Relaxed structures: Pbam Y4C5(100) on I4/mmm MoSi2(101)

3 cells of Y4C5(100) on 9 of MoSi2(101), with [001] along [1-2-1]; the film is strained by −3.1% and −4.3% in the plane and +2.8% along its normal. The learned potential PET-MAD placed the film on the substrate, for up to three pairs of terminations. DFT then relaxed up to 6 Å on each side of the interface, with the rest of the substrate held and the rest of the film rigid, and the same atoms of each slab alone.

The interface (60 C, 36 Mo, 72 Si and 48 Y atoms), relaxed in r2SCAN+rVV10:
216
Lattice="6.3958 8.4462 0 -11.1927 4.2231 0 0 0 38.4" pbc="T T F"
Si -7.994 3.076 6.518
Si -4.796 3.076 6.518
Si -1.599 3.076 6.518
Si 1.599 3.076 6.518
Si -6.395 7.3 6.518
Si -3.197 7.3 6.518
Si 0 7.3 6.518
Si 3.198 7.3 6.518
Si -4.796 11.523 6.518
Mo -1.597 0.642 7.415
Mo -9.592 4.865 7.415
Mo -6.394 4.865 7.415
Mo -3.196 4.865 7.415
Mo 0.002 4.865 7.415
Mo 3.2 4.865 7.415
Mo -4.795 9.088 7.415
Mo -1.597 9.088 7.415
Mo 1.6 9.088 7.415
Si -3.196 2.41 8.32
Si 0.002 2.41 8.32
Si -7.993 6.633 8.32
Si -4.795 6.633 8.32
Si -1.597 6.634 8.32
Si 1.601 6.634 8.32
Si 4.798 6.634 8.32
Si -3.196 10.857 8.32
Si 0.002 10.857 8.32
Si 0 0.005 9.294
Si -7.994 4.228 9.294
Si -4.796 4.228 9.294
Si -1.599 4.228 9.294
Si 1.599 4.228 9.294
Si -6.396 8.451 9.294
Si -3.198 8.451 9.294
Si 0 8.451 9.294
Si 3.198 8.451 9.294
Mo -1.599 1.795 10.315
Mo -9.594 6.018 10.315
Mo -6.396 6.018 10.315
Mo -3.198 6.018 10.315
Mo 0 6.018 10.315
Mo 3.198 6.018 10.315
Mo -4.797 10.241 10.315
Mo -1.599 10.241 10.315
Mo 1.599 10.241 10.315
Si -6.396 3.598 11.286
Si -3.198 3.598 11.286
Si 0 3.598 11.286
Si -7.995 7.821 11.286
Si -4.797 7.821 11.286
Si -1.599 7.821 11.286
Si 1.599 7.821 11.286
Si 4.797 7.821 11.286
Si -3.198 12.044 11.286
Si 0.001 1.202 12.272
Si -7.992 5.424 12.271
Si -4.8 5.42 12.264
Si -1.604 5.422 12.262
Si 1.605 5.425 12.267
Si -6.388 9.643 12.271
Si -3.203 9.647 12.263
Si -0.002 9.646 12.257
Si 3.206 9.647 12.267
Mo -4.795 2.999 13.232
Mo -6.392 7.22 13.238
Mo -3.212 7.223 13.236
Mo 0.005 7.217 13.222
Mo 3.206 7.218 13.243
Mo -1.61 11.448 13.234
Mo -1.59 2.997 13.251
Mo 1.595 3.01 13.282
Mo -4.79 11.457 13.275
Si -0.014 4.805 14.235
Si -1.622 9.022 14.221
Si 1.611 9.034 14.227
Si -9.589 4.795 14.275
Si -6.384 4.793 14.262
Si -3.224 4.79 14.255
Si 3.214 4.799 14.253
Si -4.79 9.024 14.274
Si 4.804 9.026 14.271
Si -3.229 2.402 15.241
Si -7.939 6.621 15.205
Si -1.691 6.621 15.164
Si 1.671 6.643 15.204
Si -3.158 10.844 15.247
Si -0.021 10.833 15.186
Si 0.002 2.415 15.263
Si -4.786 6.593 15.286
Si 4.776 6.643 15.251
Mo -1.627 4.193 16.137
Mo -6.382 8.4 16.13
Mo -0.027 8.407 16.053
Mo 3.212 8.45 16.148
Mo -7.967 4.172 16.157
Mo -4.817 4.173 16.186
Mo -3.193 8.393 16.204
Mo 1.624 4.166 16.287
Mo -4.778 12.641 16.312
Si -0.047 6.095 16.791
Si -1.612 1.75 17.025
Si -9.455 5.891 17.033
Si -4.757 10.116 17.006
Si 1.426 10.199 17.044
Si -1.589 10.15 17.115
Si -6.446 5.883 17.16
Si -3.193 5.928 17.21
Si 3.373 5.873 17.227
C 1.77 3.368 18.215
C -11.115 4.25 18.443
Y 1.76 7.734 18.706
Y -0.322 4.585 18.923
Y -5.407 7.829 19.013
Y -3.316 2.911 19.12
C 3.566 6.105 19.172
Y -6.824 3.321 19.312
Y -1.62 7.966 19.39
C 1.805 3.111 19.491
C -10.996 4.276 19.715
C -6.744 9.683 19.953
C 0.295 6.561 20.321
C 2.627 9.345 20.43
C -1.628 3.581 20.629
Y 4.412 7.912 20.717
Y 0.111 2.188 20.958
C -4.972 4.057 20.954
Y 2.164 5.198 20.994
C -3.932 7.748 20.978
C -0.832 9.715 20.984
C -5.997 4.866 21.097
C -1.805 10.577 21.113
C -2.936 6.924 21.157
Y -1.198 5.495 21.941
Y 0.965 8.377 21.855
Y -7.806 6.274 21.965
Y -3.591 11.882 21.968
Y -3.246 2.571 22.099
Y -5.71 9.104 22.094
C -0.673 0.597 22.633
C 1.518 3.434 22.642
C 3.68 6.289 22.692
Y -6.715 3.182 22.916
Y -4.558 5.955 22.851
Y -2.41 8.813 22.907
C 2.662 7.016 23.086
C 0.615 4.177 23.238
C -1.523 1.319 23.325
C -8.543 4.596 23.637
C -6.429 7.388 23.676
C -4.264 10.234 23.688
C -2.207 6.372 24.13
C -0.055 9.202 24.13
C -4.324 3.563 24.153
Y 0.833 1.771 24.373
Y 2.973 4.58 24.384
Y 5.085 7.397 24.379
C -5.31 4.324 24.61
C -3.179 7.139 24.61
C -1.047 9.955 24.61
Y -7.077 5.685 25.306
Y -4.945 8.501 25.306
Y -2.813 11.316 25.306
Y -2.546 2.167 25.38
Y -0.414 4.982 25.38
Y 1.718 7.798 25.38
C -0.781 0.804 26.072
C 1.351 3.62 26.072
C 3.483 6.435 26.072
Y -5.809 2.458 26.317
Y -3.677 5.274 26.317
Y -1.545 8.089 26.317
C -10.96 4.253 26.417
C -8.828 7.069 26.417
C -6.697 9.884 26.417
C -1.869 3.872 27.024
C 0.263 6.688 27.024
C 2.395 9.503 27.024
Y -0.036 2.456 27.729
C -6.077 4.896 27.678
Y 2.096 5.271 27.729
C -3.946 7.711 27.678
Y 4.228 8.086 27.729
C -1.814 10.526 27.678
C -5.062 4.116 27.982
C -2.93 6.931 27.982
C -0.798 9.747 27.982
Y -3.282 2.74 28.722
Y -1.15 5.556 28.722
Y -7.819 6.267 28.722
Y 0.982 8.371 28.722
Y -5.687 9.082 28.722
Y -3.555 11.898 28.722
C -0.485 0.56 29.431
C 1.646 3.375 29.431
C 3.778 6.191 29.431
C -1.531 1.361 29.563
C 0.601 4.177 29.563
C 2.733 6.992 29.563
Y -6.668 3.142 29.701
Y -4.536 5.957 29.701
Y -2.404 8.772 29.701
C -8.527 4.58 30.472
C -6.395 7.396 30.472
C -4.263 10.211 30.472
C -4.442 3.669 30.764
C -2.31 6.484 30.764
C -0.178 9.299 30.764
Y 0.749 1.834 31.009
Y 2.881 4.65 31.009
Y 5.013 7.465 31.009
C -5.275 4.31 31.471
C -3.144 7.125 31.471
C -1.012 9.94 31.471
Y -7.127 5.732 32.01
Y -4.995 8.547 32.01
Y -2.863 11.362 32.01

The strained slab of Pbam Y4C5(100) alone (60 C and 48 Y atoms), relaxed in r2SCAN+rVV10:
108
Lattice="6.3958 8.4462 0 -11.1927 4.2231 0 0 0 26.88" pbc="T T F"
Y -2.586 2.333 6.758
Y -0.454 5.149 6.758
Y 1.678 7.964 6.758
C -0.752 0.93 7.321
C 1.38 3.746 7.321
C 3.512 6.561 7.321
Y -5.911 2.66 7.737
Y -3.779 5.476 7.737
Y -1.647 8.291 7.737
C 0.085 0.293 8.028
C 2.217 3.108 8.028
C 4.349 5.924 8.028
C -1.909 4.042 8.253
C 0.223 6.857 8.253
C 2.355 9.672 8.253
Y -0.044 2.602 9.09
Y 2.088 5.417 9.09
Y 4.22 8.233 9.09
C -6.112 5.049 9.241
C -3.98 7.864 9.241
C -1.848 10.679 9.241
C -5.071 4.246 9.288
C -2.939 7.062 9.288
C -0.807 9.877 9.288
Y -3.319 2.901 10.026
Y -1.187 5.716 10.026
Y 0.945 8.531 10.026
Y -7.857 6.424 10.096
Y -5.725 9.24 10.096
Y -3.593 12.055 10.096
C -0.573 0.761 10.841
C 1.559 3.577 10.841
C 3.691 6.392 10.841
Y -6.738 3.317 11.033
Y -4.606 6.133 11.033
Y -2.474 8.948 11.033
C -1.607 1.558 11.053
C 0.525 4.374 11.054
C 2.657 7.189 11.054
C -8.558 4.725 11.805
C -6.427 7.541 11.805
C -4.295 10.356 11.805
C -4.348 3.708 12.24
C -2.216 6.524 12.24
C -0.084 9.339 12.24
Y 0.83 1.91 12.451
Y 2.962 4.725 12.451
Y 5.093 7.541 12.451
C -5.328 4.463 12.712
C -3.196 7.278 12.712
C -1.064 10.094 12.712
Y -7.095 5.824 13.408
Y -4.963 8.64 13.408
Y -2.831 11.455 13.408
Y -2.563 2.306 13.482
Y -0.431 5.121 13.482
Y 1.701 7.937 13.482
C -0.799 0.943 14.174
C 1.333 3.759 14.174
C 3.465 6.574 14.174
Y -5.827 2.597 14.419
Y -3.695 5.413 14.419
Y -1.563 8.228 14.419
C -10.978 4.392 14.519
C -8.846 7.207 14.519
C -6.714 10.023 14.519
C -1.887 4.011 15.126
C 0.245 6.827 15.126
C 2.377 9.642 15.126
Y -0.054 2.595 15.832
C -6.095 5.035 15.78
Y 2.078 5.41 15.832
C -3.963 7.85 15.78
Y 4.21 8.225 15.832
C -1.831 10.665 15.78
C -5.08 4.255 16.084
C -2.948 7.07 16.084
C -0.816 9.886 16.084
Y -3.299 2.879 16.824
Y -1.167 5.694 16.824
Y -7.836 6.406 16.824
Y 0.965 8.51 16.824
Y -5.704 9.221 16.824
Y -3.572 12.037 16.824
C -0.503 0.699 17.534
C 1.629 3.514 17.534
C 3.761 6.329 17.534
C -1.548 1.5 17.665
C 0.584 4.316 17.665
C 2.715 7.131 17.665
Y -6.685 3.28 17.803
Y -4.554 6.096 17.803
Y -2.422 8.911 17.803
C -8.544 4.719 18.574
C -6.413 7.535 18.574
C -4.281 10.35 18.574
C -4.46 3.808 18.866
C -2.328 6.623 18.866
C -0.196 9.438 18.866
Y 0.732 1.973 19.111
Y 2.864 4.789 19.111
Y 4.996 7.604 19.111
C -5.293 4.449 19.573
C -3.161 7.264 19.573
C -1.029 10.079 19.573
Y -7.144 5.87 20.112
Y -5.012 8.686 20.112
Y -2.88 11.501 20.112
